Relaxed point defects in Ca2CuAlO4 (P4/mmm)

Each is one defect in a periodic cell, named by the atoms that it adds and removes. Nearby atoms may have rearranged, and its site needn't be the most stable one. Unless it was free, the lattice is the bulk crystal's, which may come from another functional.

One O vacancy (Al8Ca16Cu8O31, charge +2), loosely relaxed in r2SCAN:
63
Lattice="-7.2474 -7.2474 0 7.2474 -7.2474 0 0 -7.2474 7.6782" pbc="T T T"
Cu -1.84 -9.056 0
Cu 5.409 -9.063 0.001
Cu -1.713 -12.684 0.086
Cu 1.74 -12.685 0.071
O -1.832 -5.434 1.733
O 1.832 -5.437 1.719
O -1.827 -9.065 1.8
O 1.837 -9.071 1.793
O 5.421 -9.058 1.799
O -5.408 -9.043 1.793
O -1.59 -12.681 1.906
O 1.665 -12.69 1.893
Ca 0.003 -14.614 2.099
Ca -0.001 -10.754 2.097
Ca 3.664 -10.857 2.178
Ca -3.685 -10.837 2.171
Ca -3.585 -7.265 2.178
Ca 3.562 -7.281 2.17
Ca -0.01 -7.228 2.195
Ca -0.009 -3.644 2.195
O -0.002 -16.374 3.837
Al -1.798 -16.303 3.834
Al 1.793 -16.302 3.843
O -1.649 -14.44 3.836
O 1.639 -14.438 3.841
O -3.658 -12.682 3.815
Al -1.936 -12.683 3.825
Al 1.932 -12.683 3.847
O -5.422 -10.88 3.832
O -1.647 -10.927 3.839
O 1.637 -10.929 3.833
O 5.419 -10.881 3.844
O -3.627 -9.058 3.839
Al -1.799 -9.063 3.838
Al 1.794 -9.066 3.839
O 3.621 -9.063 3.836
O -0.003 -8.992 3.838
O -1.832 -7.238 3.843
O 1.828 -7.24 3.834
Al -1.801 -5.436 3.846
O -0.002 -5.437 3.839
Al 1.797 -5.436 3.829
O 3.654 -12.682 3.858
Ca 0.004 -18.14 5.481
Ca -3.666 -14.512 5.495
Ca 3.679 -14.523 5.506
Ca -3.667 -10.854 5.496
Ca 3.678 -10.843 5.505
Ca 0.006 -7.226 5.48
Ca -0.009 -14.61 5.577
Ca -0.005 -10.755 5.577
O -1.659 -12.685 5.78
O 1.6 -12.678 5.774
O -1.844 -16.291 5.879
O 1.819 -16.305 5.874
O -5.417 -12.683 5.94
O -1.842 -9.072 5.88
O 1.822 -9.068 5.874
O 5.409 -12.686 5.96
Cu -1.74 -12.682 7.602
Cu 1.713 -12.682 7.593
Cu -5.414 -16.304 7.672
Cu 1.831 -16.31 7.673

One Ca vacancy (Al8Ca15Cu8O32, charge -2), loosely relaxed in r2SCAN:
63
Lattice="-7.2474 -7.2474 0 7.2474 -7.2474 0 0 -7.2474 7.6782" pbc="T T T"
Cu -1.781 -9.028 0.036
Cu 1.785 -9.028 0.037
Cu -1.78 -5.464 0.036
Cu 1.783 -5.462 0.039
O -1.964 -12.505 1.766
O 1.993 -12.525 1.764
O -5.256 -9.215 1.764
O 5.284 -9.235 1.764
O -1.768 -9.028 1.836
O 1.792 -9.021 1.836
O -1.768 -5.463 1.835
O 1.793 -5.469 1.838
Ca -3.623 -10.87 2.209
Ca 3.626 -10.869 2.207
Ca -0.005 -10.827 2.202
Ca -3.583 -7.248 2.197
Ca 3.576 -7.245 2.202
Ca -0.004 -3.666 2.201
Ca 0.003 -7.246 2.253
Al -1.785 -12.704 3.637
Al 1.791 -12.705 3.631
Al -5.455 -9.034 3.632
Al 5.462 -9.035 3.632
O 0.003 -16.353 3.787
O -1.858 -14.494 3.784
O 1.865 -14.493 3.792
O 0.003 -12.634 3.789
O 1.819 -10.873 3.849
Al -5.432 -12.679 3.895
O -3.616 -12.678 3.86
O 3.622 -12.678 3.852
Al 5.436 -12.68 3.887
O -5.428 -10.864 3.852
O -1.814 -10.873 3.861
O 5.434 -10.865 3.861
O -3.625 -9.06 3.854
Al -1.811 -9.058 3.888
O 0.002 -9.06 3.873
Al 1.815 -9.059 3.892
O 3.631 -9.06 3.858
O -1.813 -7.245 3.869
O 1.817 -7.245 3.878
O 0.002 -5.43 3.872
Ca 0.005 -14.493 5.28
Ca -3.619 -10.863 5.45
Ca 3.626 -10.875 5.45
Ca 0.006 -18.016 5.457
Ca -3.517 -14.494 5.457
Ca 3.529 -14.491 5.458
Ca 0.008 -10.97 5.454
Ca 0.002 -7.243 5.515
O -1.785 -16.272 5.934
O 1.781 -16.279 5.935
O -5.455 -12.682 5.881
O -1.786 -12.714 5.934
O 1.784 -12.704 5.938
O 5.433 -12.695 5.881
O 1.794 -9.058 5.881
O -1.813 -9.042 5.881
Cu -5.394 -12.642 7.669
Cu 5.399 -12.643 7.67
Cu -1.847 -9.096 7.669
Cu 1.852 -9.1 7.669

One interstitial O atom (Al8Ca16Cu8O33, charge -2), loosely relaxed in r2SCAN:
65
Lattice="-7.2474 -7.2474 0 7.2474 -7.2474 0 0 -7.2474 7.6782" pbc="T T T"
Cu -1.832 -12.646 0.013
Cu -5.437 -9.025 0.012
Cu -1.76 -9.031 0.012
Cu 1.793 -9.006 0.01
O -6.703 -7.246 0.014
Cu -5.438 -5.471 0.012
Cu -1.76 -5.464 0.014
Cu 1.793 -5.492 0.01
Cu -1.835 -1.849 0.013
O -1.855 -12.667 1.812
O 1.934 -12.558 1.84
O -5.313 -9.181 1.839
O 5.392 -9.075 1.812
O -1.76 -9.013 1.811
O 1.805 -9.013 1.809
O -1.759 -5.48 1.811
O 1.803 -5.481 1.809
Ca 0.003 -14.495 2.097
Ca -3.629 -10.866 2.195
Ca 3.619 -10.878 2.196
Ca 0.043 -10.81 2.218
Ca -3.55 -7.246 2.208
Ca 3.584 -7.247 2.228
Ca 0.042 -3.686 2.219
Ca 0.022 -7.248 2.29
Al 1.834 -12.68 3.741
Al -5.413 -9.063 3.739
O 0.018 -16.307 3.794
O -1.819 -14.495 3.839
O 1.849 -14.495 3.774
O -3.605 -12.675 3.845
Al -1.796 -12.681 3.767
O 0.018 -12.682 3.795
O -1.784 -10.872 3.832
O 5.464 -10.87 3.833
O 3.642 -9.067 3.845
Al 5.452 -9.061 3.768
O 3.644 -12.676 3.874
Al 5.452 -12.679 3.937
O -5.427 -10.871 3.852
O 1.819 -10.872 3.852
O -3.603 -9.066 3.874
Al -1.795 -9.062 3.934
O 0.018 -9.062 3.89
O -1.817 -7.247 3.895
O 1.847 -7.247 3.924
O 0.018 -5.434 3.891
Al -5.415 -12.68 3.96
Al 1.832 -9.062 3.961
Ca 0.027 -14.495 5.411
Ca 0.035 -18.06 5.483
Ca -3.554 -14.493 5.493
Ca 3.572 -14.494 5.472
Ca -3.619 -10.88 5.505
Ca 0.034 -10.928 5.483
Ca 3.628 -10.862 5.504
Ca 0.011 -7.247 5.606
O -1.761 -16.291 5.891
O 1.779 -16.253 5.889
O -1.761 -12.7 5.892
O 1.778 -12.741 5.888
O -5.34 -12.562 5.86
O 5.413 -12.619 5.891
O 1.906 -9.181 5.86
O -1.836 -9.123 5.891

One interstitial O atom (Al8Ca16Cu8O33, charge -1, atomic moments summing to 1 μB), relaxed in r2SCAN:
65
Lattice="-7.2474 -7.2474 0 7.2474 -7.2474 0 0 -7.2474 7.6782" pbc="T T T"
Cu 1.75 -12.715 0.011
Cu -1.862 -12.632 0.013
Cu 5.385 -9.108 0.013
Cu -1.764 -9.039 0.013
Cu 1.799 -8.997 0.012
O -6.361 -7.246 0.009
Cu -1.763 -5.458 0.014
Cu 1.799 -5.5 0.011
Cu 1.748 -1.776 0.012
O -1.837 -12.672 1.806
O 1.913 -12.506 1.817
O -5.334 -9.233 1.817
O 5.409 -9.069 1.806
O -1.76 -9.025 1.809
O 1.802 -8.995 1.814
O -1.759 -5.469 1.81
O 1.801 -5.498 1.813
Ca -0.012 -14.495 2.098
Ca -3.618 -10.888 2.213
Ca 3.63 -10.856 2.213
Ca 0.033 -10.804 2.22
Ca -3.547 -7.247 2.2
Ca 3.573 -7.247 2.235
Ca 0.033 -3.691 2.22
Ca 0.027 -7.248 2.286
O 1.846 -14.495 3.728
Al 1.827 -12.679 3.738
Al -5.42 -9.064 3.738
O 0.015 -16.296 3.793
O -1.823 -14.495 3.832
Al -1.797 -12.683 3.783
O 0.015 -12.693 3.793
O -5.434 -10.871 3.848
O -1.783 -10.872 3.844
O 1.813 -10.871 3.848
O 5.464 -10.87 3.845
Al 5.45 -9.06 3.783
O -3.61 -12.675 3.852
O 3.638 -12.673 3.853
Al 5.45 -12.681 3.919
O -3.609 -9.069 3.853
Al -1.798 -9.06 3.918
O 0.014 -9.051 3.902
O 3.637 -9.067 3.853
O -1.822 -7.247 3.88
O 0.014 -5.444 3.903
Al -5.421 -12.678 3.964
Al 1.826 -9.064 3.965
O 1.844 -7.247 3.978
Ca 0.031 -14.495 5.414
Ca 0.035 -18.053 5.481
Ca -3.541 -14.494 5.5
Ca 3.571 -14.494 5.465
Ca -3.612 -10.857 5.487
Ca 0.034 -10.935 5.481
Ca 3.635 -10.886 5.487
Ca -0.012 -7.247 5.602
O -1.771 -16.283 5.894
O 1.787 -16.245 5.888
O -1.77 -12.708 5.895
O 1.786 -12.748 5.887
O 5.404 -12.655 5.897
O -5.355 -12.499 5.884
O 1.891 -9.244 5.885
O -1.844 -9.087 5.896

One interstitial Ca atom (Al8Ca17Cu8O32, charge +2), loosely relaxed in r2SCAN:
65
Lattice="-7.2474 -7.2474 0 7.2474 -7.2474 0 0 -7.2474 7.6782" pbc="T T T"
Cu 1.892 -12.011 0.004
Cu 5.492 -5.539 0.001
O -5.52 -8.931 1.622
O 1.716 -12.836 1.674
O -1.805 -12.729 1.803
O -1.824 -9.109 1.781
O 1.852 -9.074 1.773
O 5.444 -8.991 1.793
O -1.83 -5.379 1.772
O 1.865 -5.417 1.769
Ca 0.007 -7.254 2.105
Ca -3.583 -10.921 2.22
Ca -0.051 -10.939 2.204
Ca 3.663 -10.804 2.205
Ca 3.673 -7.239 2.189
Ca -0.035 -3.532 2.205
Ca -3.66 -7.25 2.258
Ca -0.131 -14.481 2.434
Al -1.828 -9.063 3.721
Al 1.8 -9.06 3.725
O -1.839 -7.241 3.728
Al -1.828 -5.42 3.688
Al 1.8 -5.429 3.733
O 3.608 -12.674 3.792
O -5.453 -10.869 3.843
O -1.823 -10.865 3.841
O 1.796 -10.868 3.831
O 5.425 -10.865 3.825
O -3.643 -9.059 3.801
O -0.012 -9.055 3.778
O 1.797 -7.244 3.768
O -0.013 -5.429 3.762
O -0.012 -16.304 3.903
O -1.837 -14.49 3.949
O 1.799 -14.494 3.9
O -3.642 -12.675 3.87
O -0.013 -12.675 3.914
Al 1.801 -12.677 3.92
O 3.607 -9.058 3.865
Al -1.827 -16.31 3.964
Al 1.8 -16.309 3.963
Al -1.829 -12.669 3.969
Ca -0.134 -7.228 5.243
Ca -3.662 -14.489 5.409
Ca -0.047 -18.195 5.468
Ca 3.674 -14.479 5.481
Ca 3.671 -10.926 5.451
Ca -3.584 -10.814 5.467
Ca -0.036 -10.788 5.461
Ca 0.017 -14.49 5.565
O -1.845 -16.371 5.893
O 1.844 -16.321 5.902
O 1.859 -12.672 5.902
O 5.435 -12.731 5.877
O -1.853 -12.615 5.891
O -1.814 -8.992 5.87
O -5.527 -12.836 6.015
O 1.735 -8.924 6.032
Cu 1.835 -16.527 7.677
Cu -1.875 -16.333 7.676
Cu 5.495 -16.18 7.67
Ca -5.912 -14.581 7.672
Cu -1.878 -12.654 7.671
Cu 1.85 -12.452 7.674
Cu 1.915 -9.894 7.664

One interstitial Ca atom (Al8Ca17Cu8O32, charge +1, atomic moments summing to 0.5 μB), loosely relaxed in r2SCAN:
65
Lattice="-7.2474 -7.2474 0 7.2474 -7.2474 0 0 -7.2474 7.6782" pbc="T T T"
Cu 1.92 -11.932 0.005
Cu 5.476 -5.537 0
O -5.55 -8.853 1.625
O 1.711 -12.839 1.663
O -1.811 -12.733 1.805
O -1.809 -9.109 1.784
O 1.851 -9.063 1.786
O 5.429 -9 1.794
O 1.852 -5.478 1.789
O -1.82 -5.379 1.775
Ca 0.028 -7.248 2.095
Ca -3.59 -10.936 2.188
Ca -0.045 -10.939 2.212
Ca 3.66 -10.803 2.214
Ca 3.652 -7.242 2.187
Ca -0.022 -3.536 2.183
Ca -3.667 -7.253 2.253
Ca -0.131 -14.487 2.426
Al -1.829 -9.066 3.717
O -1.845 -7.244 3.731
Al -1.829 -5.423 3.695
Al 1.797 -5.435 3.726
O 3.605 -12.676 3.783
O -5.456 -10.87 3.824
O -1.82 -10.869 3.839
O 1.793 -10.869 3.848
O 5.428 -10.868 3.828
O -3.645 -9.064 3.785
O -0.013 -9.058 3.786
Al 1.798 -9.058 3.751
O 1.798 -7.247 3.781
O -0.014 -5.43 3.776
O -0.014 -16.306 3.895
Al 1.798 -16.307 3.935
O -1.841 -14.493 3.945
O 1.8 -14.496 3.891
O -3.644 -12.677 3.878
O -0.014 -12.678 3.903
Al 1.799 -12.682 3.929
O 3.604 -9.06 3.879
Al -1.829 -16.313 3.966
Al -1.83 -12.672 3.963
Ca -0.133 -7.234 5.247
Ca -3.668 -14.492 5.416
Ca -0.042 -18.192 5.46
Ca 3.654 -14.483 5.482
Ca 3.664 -10.939 5.483
Ca -3.585 -10.813 5.46
Ca -0.019 -10.792 5.483
Ca 0.036 -14.486 5.577
O -1.832 -16.369 5.891
O 1.845 -16.312 5.887
O 1.848 -12.731 5.88
O 5.429 -12.734 5.874
O -1.846 -12.618 5.89
O -1.829 -9.001 5.866
O -5.528 -12.837 6.025
O 1.71 -8.847 6.034
Cu 1.84 -16.523 7.676
Cu -1.875 -16.326 7.676
Cu 5.464 -16.194 7.669
Ca -5.894 -14.545 7.673
Cu -1.879 -12.658 7.672
Cu 1.848 -12.475 7.673
Cu 2.018 -9.904 7.666

One interstitial Al atom (Al9Ca16Cu8O32, charge +3), loosely relaxed in r2SCAN:
65
Lattice="-7.2474 -7.2474 0 7.2474 -7.2474 0 0 -7.2474 7.6782" pbc="T T T"
Cu -1.85 -12.546 0.026
Cu -1.851 -8.899 0.048
Cu 5.43 -8.915 0.036
Cu -1.796 -5.314 0.028
Cu 1.807 -8.859 0.084
Cu 1.789 -6.331 0.156
O -5.421 -7.23 0.924
O 1.814 -2.807 0.931
O -1.799 -12.556 1.823
O -1.788 -8.902 1.841
O 5.417 -8.916 1.828
O -1.82 -5.312 1.828
O 1.806 -9.086 1.874
O 1.805 -5.594 1.852
Ca -3.622 -10.847 2.245
Ca -0.01 -3.609 2.232
Ca -0.095 -14.326 2.277
Ca -0.07 -10.632 2.263
Ca 3.679 -10.645 2.257
Ca -3.524 -7.076 2.292
Ca -0.018 -7.138 2.298
Ca 3.621 -7.132 2.284
Al -1.769 -16.171 3.795
O 0.045 -16.176 3.775
Al -1.795 -12.541 3.844
O 0.052 -12.509 3.766
O 3.56 -12.509 3.773
O -5.439 -10.73 3.767
O -3.68 -8.925 3.777
Al -1.864 -8.923 3.832
O -1.778 -14.358 3.887
O 1.805 -14.347 3.9
Al -5.442 -12.571 3.881
O -3.614 -12.574 3.891
Al 5.407 -12.539 3.856
O -1.837 -10.732 3.862
O 5.449 -10.73 3.858
O -0.028 -8.924 3.918
O 3.644 -8.921 3.893
O -1.852 -7.108 3.906
O -0.021 -5.32 3.894
Al 1.808 -8.932 3.965
O 1.806 -7.131 4.002
Al 1.806 -16.171 4.111
O 1.809 -10.744 4.09
Al 1.806 -12.551 4.201
Ca -3.516 -14.343 5.45
Ca -0.009 -18.013 5.516
Ca -0.096 -14.415 5.546
Ca -3.632 -10.78 5.518
Ca -0.192 -10.677 5.495
Ca 3.807 -10.663 5.489
Ca -0.107 -7.085 5.465
Ca 3.705 -14.406 5.555
O -1.766 -16.169 5.93
O -1.742 -12.547 5.899
O 5.35 -12.536 5.898
O -5.456 -12.24 5.898
O -1.884 -8.932 5.917
O 1.802 -16.202 5.955
O 1.829 -8.789 5.999
O 1.796 -12.737 6.073
Cu -5.409 -13.114 7.415
Cu 1.816 -11.381 7.357
Al -5.391 -15.911 7.666

One interstitial Al atom (Al9Ca16Cu8O32, charge +2, atomic moments summing to 0.6 μB), loosely relaxed in r2SCAN:
65
Lattice="-7.2474 -7.2474 0 7.2474 -7.2474 0 0 -7.2474 7.6782" pbc="T T T"
Cu -1.858 -12.563 0.028
Cu -2.181 -8.859 0.03
Cu 5.306 -8.929 0.047
Cu -1.778 -5.31 0.032
Cu 1.85 -8.851 0.054
Cu 1.821 -6.284 0.151
O -5.45 -7.237 0.923
O 1.71 -2.775 0.921
O -1.808 -12.565 1.818
O 1.828 -9.064 1.844
O -1.697 -8.885 1.827
O 5.351 -8.911 1.846
O -1.808 -5.316 1.833
O 1.818 -5.61 1.869
Ca -0.103 -14.364 2.233
Ca -3.67 -10.858 2.205
Ca -3.522 -7.059 2.248
Ca -0.023 -3.598 2.228
Ca -0.044 -10.604 2.256
Ca 3.662 -10.617 2.294
Ca 0.014 -7.162 2.303
Ca 3.6 -7.174 2.32
O 0.054 -16.178 3.732
O 0.06 -12.51 3.737
O -3.684 -8.929 3.693
Al -1.785 -12.539 3.799
O 3.561 -12.511 3.77
Al 5.417 -12.549 3.846
O -5.441 -10.741 3.768
O -1.835 -10.73 3.839
Al -1.864 -8.923 3.77
Al -1.765 -16.174 3.861
O -1.767 -14.356 3.894
O 1.806 -14.351 3.934
Al -5.439 -12.577 3.904
O -3.607 -12.571 3.885
O 5.451 -10.739 3.864
O -0.024 -8.923 3.93
O -1.853 -7.115 3.906
O -0.015 -5.334 3.906
O 3.641 -8.924 3.971
O 1.812 -7.133 4.031
Al 1.813 -16.177 4.078
O 1.811 -10.743 4.089
Al 1.807 -8.929 4.099
Al 1.804 -12.551 4.197
Ca 0.005 -18.014 5.518
Ca -0.08 -14.412 5.543
Ca 3.702 -14.415 5.527
Ca -3.491 -14.307 5.47
Ca -3.622 -10.774 5.496
Ca 3.833 -10.688 5.518
Ca -0.215 -10.638 5.52
Ca -0.105 -7.118 5.513
O -1.663 -16.194 5.901
O 1.823 -16.226 5.923
O 5.35 -12.55 5.903
O -1.727 -12.533 5.903
O -5.437 -12.243 5.903
O -1.938 -8.947 5.918
O 1.706 -8.804 6.03
O 1.806 -12.716 6.07
Cu 1.765 -11.334 7.342
Cu -5.413 -13.117 7.432
Al -4.987 -15.921 7.666

O in place of one Ca atom (Al8Ca15Cu8O33, charge -2), loosely relaxed in r2SCAN:
64
Lattice="-7.2474 -7.2474 0 7.2474 -7.2474 0 0 -7.2474 7.6782" pbc="T T T"
Cu -5.324 -9.1 0.037
Cu 5.364 -9.054 0
Cu -5.331 -5.39 0.037
Cu 5.36 -5.446 0.001
Cu 1.759 -9.066 0.069
Cu -1.751 -8.986 0.117
Cu -1.749 -5.501 0.117
Cu 1.761 -5.423 0.07
O 2.027 -12.519 1.817
O -1.897 -12.378 1.761
O 5.364 -9.372 1.761
O -5.214 -9.211 1.816
O 1.806 -9.035 1.864
O -1.741 -8.945 1.918
O -1.743 -5.531 1.919
O 1.808 -5.455 1.865
Ca 3.63 -7.246 2.113
Ca 0.066 -10.804 2.247
Ca 0.06 -3.683 2.249
Ca 3.655 -10.902 2.261
Ca -3.598 -10.839 2.262
Ca -3.55 -7.247 2.29
Ca 0.04 -7.246 2.316
Al -1.739 -12.707 3.579
Al 5.509 -9.031 3.58
O -1.826 -14.493 3.74
Al 1.823 -12.708 3.697
Al -5.426 -9.028 3.694
O 0.033 -16.354 3.829
O 0.033 -12.628 3.831
O -1.764 -10.883 3.846
O 3.683 -9.064 3.846
O 1.907 -14.491 3.86
Al -5.386 -12.686 3.922
O -3.565 -12.672 3.852
O 3.658 -12.668 3.92
O -5.396 -10.868 3.894
O 1.853 -10.869 3.898
O 5.484 -10.854 3.859
O -3.591 -9.07 3.923
Al -1.773 -9.067 3.948
Al 1.863 -9.05 3.924
O 0.045 -9.047 3.936
O 1.857 -7.245 3.905
O 0.044 -5.448 3.933
Al 5.475 -12.672 3.95
O -1.779 -7.246 4.083
Ca 0.009 -14.494 5.309
Ca -3.47 -14.491 5.444
Ca 0.031 -17.988 5.489
Ca 0.028 -10.995 5.491
Ca -3.564 -10.918 5.476
Ca 3.685 -10.819 5.477
Ca 3.529 -14.494 5.578
Ca 0.065 -7.244 5.579
O -5.363 -12.702 5.922
O 5.515 -12.421 5.914
O -1.733 -9.327 5.913
O 1.89 -9.028 5.921
O 1.785 -16.287 5.967
O -1.768 -16.245 6.015
O -1.764 -12.743 6.017
O 1.79 -12.699 5.967
O 4.857 -14.498 7.612

O in place of one Ca atom (Al8Ca15Cu8O33, charge -4), loosely relaxed in r2SCAN:
64
Lattice="-7.2474 -7.2474 0 7.2474 -7.2474 0 0 -7.2474 7.6782" pbc="T T T"
Cu 5.379 -9.087 0.039
Cu -5.338 -9.019 0.038
Cu -1.76 -5.369 0.044
O -0.461 -3.577 0.046
Cu 1.817 -12.567 0.061
Cu -1.807 -12.541 0.082
Cu -1.738 -9.048 0.093
Cu 1.75 -9.018 0.098
Cu 1.839 -5.46 0.075
O 1.937 -12.459 1.844
O -5.151 -9.12 1.811
O 5.088 -9.057 1.834
O -1.898 -12.418 1.87
O -1.759 -9.025 1.895
O 1.782 -9.003 1.901
O -1.812 -5.526 1.888
O 1.811 -5.469 1.884
Ca 0.015 -3.637 2.131
Ca -3.567 -7.205 2.215
Ca 3.619 -7.204 2.226
Ca -3.562 -10.812 2.279
Ca -0.019 -10.82 2.33
Ca 3.568 -10.789 2.256
Ca -0.004 -7.25 2.284
Al -5.45 -8.991 3.639
Al 5.453 -8.992 3.633
O 0.002 -16.264 3.769
O -1.903 -14.461 3.849
Al 1.8 -12.662 3.756
Al 5.437 -12.639 3.807
O 5.479 -10.827 3.826
O 1.914 -14.457 3.854
Al -1.79 -12.66 3.855
Al -5.433 -12.64 3.863
O -3.627 -12.582 3.899
O 0.013 -12.643 3.91
O 3.632 -12.586 3.891
O -5.468 -10.822 3.866
O 1.791 -10.823 3.935
O -3.629 -9.069 3.927
O 0.001 -8.951 3.941
O -1.863 -7.196 3.903
O 1.875 -7.199 3.925
O 0.002 -5.457 3.898
O -1.773 -10.817 3.995
O 3.632 -9.072 3.98
Al -1.815 -9.006 4.023
Al 1.816 -9.009 4.009
Ca 0.002 -14.509 5.33
Ca -0.005 -17.996 5.448
Ca -3.527 -14.459 5.537
Ca 3.576 -14.456 5.529
Ca 3.683 -10.863 5.502
Ca -3.678 -10.823 5.514
Ca 0.03 -10.909 5.618
Ca -0.031 -7.162 5.574
O -1.866 -12.786 5.894
O -5.482 -12.596 5.94
O 1.792 -8.946 5.933
O -1.871 -8.842 5.907
O -1.727 -16.303 5.987
O 1.737 -16.281 5.991
O 1.884 -12.7 5.961
O 5.468 -12.595 5.957

O in place of one Ca atom (Al8Ca15Cu8O33, charge -3, atomic moments summing to 1 μB), loosely relaxed in r2SCAN:
64
Lattice="-7.2474 -7.2474 0 7.2474 -7.2474 0 0 -7.2474 7.6782" pbc="T T T"
Cu -5.309 -9.075 0.043
Cu 5.344 -9.008 0.013
O 4.433 -7.247 0.015
Cu 5.343 -5.487 0.013
Cu -5.311 -5.413 0.043
Cu 1.758 -9.081 0.062
Cu -1.765 -8.955 0.092
Cu -1.766 -5.534 0.094
Cu 1.758 -5.411 0.062
O 2.054 -12.543 1.826
O -1.83 -12.345 1.78
O 5.417 -9.394 1.78
O -5.192 -9.194 1.825
O -1.754 -8.954 1.897
O 1.812 -9.046 1.863
O -1.755 -5.535 1.899
O 1.813 -5.445 1.863
Ca 3.601 -7.247 2.117
Ca 0.039 -10.825 2.233
Ca 0.038 -3.668 2.232
Ca 3.693 -10.918 2.254
Ca -3.554 -10.821 2.253
Ca -3.543 -7.245 2.305
Ca 0.007 -7.246 2.302
Al -1.734 -12.702 3.585
Al 5.514 -9.035 3.584
O -1.823 -14.493 3.727
Al 1.836 -12.7 3.737
Al -5.411 -9.037 3.735
O 0.042 -16.339 3.821
O 1.912 -14.493 3.85
O -3.56 -12.656 3.839
O 0.041 -12.646 3.823
O 3.687 -9.081 3.839
Al -5.378 -12.679 3.88
O 3.668 -12.651 3.95
O -5.402 -10.871 3.9
O -1.743 -10.878 3.877
O 1.845 -10.866 3.902
O 5.504 -10.86 3.878
O -3.578 -9.087 3.948
Al 1.869 -9.058 3.882
O 0.055 -9.028 3.904
O 1.879 -7.245 3.883
O 0.055 -5.462 3.903
Al 5.486 -12.674 4.005
Al -1.761 -9.063 4.004
O -1.786 -7.245 4.052
Ca 0.013 -14.494 5.303
Ca -3.476 -14.491 5.431
Ca 0.027 -18.003 5.499
Ca 0.026 -10.982 5.499
Ca -3.533 -10.929 5.486
Ca 3.715 -10.808 5.486
Ca 3.529 -14.493 5.595
Ca 0.112 -7.244 5.56
O -5.356 -12.733 5.924
O 5.575 -12.476 5.906
O -1.674 -9.264 5.905
O 1.893 -9.001 5.924
O 1.753 -16.282 5.954
O -1.777 -16.238 5.985
O -1.776 -12.747 5.988
O 1.751 -12.707 5.954

O in place of one Cu atom (Al8Ca16Cu7O33, charge -1), loosely relaxed in r2SCAN:
64
Lattice="-7.2474 -7.2474 0 7.2474 -7.2474 0 0 -7.2474 7.6782" pbc="T T T"
Cu -5.418 -9.067 0.001
Cu -1.801 -9.044 0.005
Cu 5.381 -5.451 0.008
Cu -1.76 -5.442 0.012
Cu 1.793 -5.443 0.023
Cu -1.823 -1.843 0.012
O -1.767 -12.666 1.8
O -1.803 -9.066 1.796
O 1.853 -9.115 1.788
O 5.392 -9.134 1.802
O -5.385 -8.98 1.789
O 1.794 -5.465 1.816
O -1.789 -5.419 1.808
O 1.849 -12.687 1.947
Ca 0.118 -14.403 2.15
Ca -3.601 -10.853 2.196
Ca 0.112 -10.948 2.158
Ca 3.576 -10.939 2.206
Ca -0.004 -7.263 2.232
Ca 3.625 -7.302 2.208
Ca -3.67 -7.166 2.2
Ca -0.041 -3.632 2.229
O 0.008 -16.278 3.789
O -1.825 -14.498 3.805
O -3.615 -12.67 3.827
Al -1.805 -12.688 3.799
Al 1.823 -12.687 3.823
O -5.445 -10.87 3.773
O -1.797 -10.876 3.838
Al -5.432 -9.065 3.821
O -3.614 -9.078 3.836
Al -1.8 -9.064 3.789
O 0.008 -9.065 3.82
Al 5.447 -9.065 3.816
O -1.816 -7.253 3.829
O 1.835 -7.259 3.81
Al 1.82 -5.441 3.797
O 1.834 -14.51 3.918
O -0.004 -12.7 3.872
O 3.639 -12.672 3.879
Al 5.44 -12.689 3.909
O 1.808 -10.864 3.92
O 5.464 -10.878 3.884
Al 1.816 -9.061 3.886
O 3.632 -9.083 3.869
O 0.009 -5.458 3.904
Ca 0.027 -18.124 5.518
Ca -3.592 -14.494 5.473
Ca -0.004 -14.498 5.457
Ca 3.632 -14.505 5.477
Ca -3.599 -10.858 5.47
Ca -0.011 -10.887 5.465
Ca 3.634 -10.896 5.488
Ca -0.019 -7.255 5.527
O -5.186 -12.667 5.83
O 1.809 -16.388 5.882
O -1.779 -16.266 5.89
O -1.815 -12.706 5.896
O 1.787 -12.679 5.914
O 5.286 -12.729 5.894
O -1.81 -9.067 5.896
O 1.794 -9.005 5.891
O 0.822 -19.943 6.721
Cu 1.829 -16.308 7.673

O in place of one Cu atom (Al8Ca16Cu7O33, charge -3), loosely relaxed in r2SCAN:
64
Lattice="-7.2474 -7.2474 0 7.2474 -7.2474 0 0 -7.2474 7.6782" pbc="T T T"
Cu -1.811 -12.672 0.016
Cu 1.826 -5.494 0.032
Cu 1.776 -1.923 0.029
O -1.789 -12.66 1.81
O -1.722 -9.174 1.764
O -5.599 -8.952 1.823
O 1.846 -8.986 1.762
O 5.374 -9.006 1.79
Ca -3.901 -7.064 1.847
O 1.891 -5.633 1.819
O -1.981 -5.291 1.766
O 1.741 -12.564 1.919
Ca 0.005 -14.396 2.197
Ca -3.566 -10.865 2.196
Ca 0.056 -10.858 2.226
Ca 3.523 -10.832 2.224
Ca -0.06 -3.53 2.162
Ca 0.045 -7.296 2.319
Ca 3.579 -7.27 2.275
O -5.44 -10.822 3.618
Al -5.448 -9.022 3.689
O -1.847 -7.225 3.737
O -0.031 -5.371 3.662
O -0.025 -16.274 3.842
O -1.808 -14.463 3.83
O 1.793 -14.467 3.845
O -3.626 -12.662 3.832
Al 1.801 -12.647 3.776
O 5.399 -10.833 3.85
O -3.64 -9.051 3.759
O -0.012 -9.075 3.847
Al -1.819 -9.015 3.842
Al -1.822 -5.431 3.757
Al -1.836 -16.271 3.897
Al -1.821 -12.652 3.869
O -0.02 -12.655 3.909
Al -5.464 -12.624 3.858
O 3.62 -12.639 3.919
O -1.834 -10.85 3.854
O 1.815 -10.839 3.857
O 3.595 -9.015 3.927
O 1.789 -7.231 4.047
Al 1.774 -9.051 4.076
Ca 0.017 -18.089 5.422
Ca 3.647 -14.499 5.361
Ca -3.738 -10.829 5.441
Ca 0.052 -14.479 5.463
Ca -0.044 -10.87 5.512
Ca 3.593 -10.903 5.499
Ca -3.548 -14.39 5.611
O -5.528 -12.339 5.719
O 1.8 -16.303 5.854
O -1.776 -16.235 5.874
O -1.81 -12.671 5.885
O 1.792 -12.698 5.917
O 5.536 -12.643 5.914
O 1.687 -9.366 5.903
O -1.967 -9.082 5.874
Ca 0.553 -6.973 6.004
O -4.733 -14.527 7.448
Cu 1.821 -16.231 7.648
Cu -1.741 -16.336 7.663
Cu 5.368 -16.252 7.663
Cu -1.807 -12.593 7.672
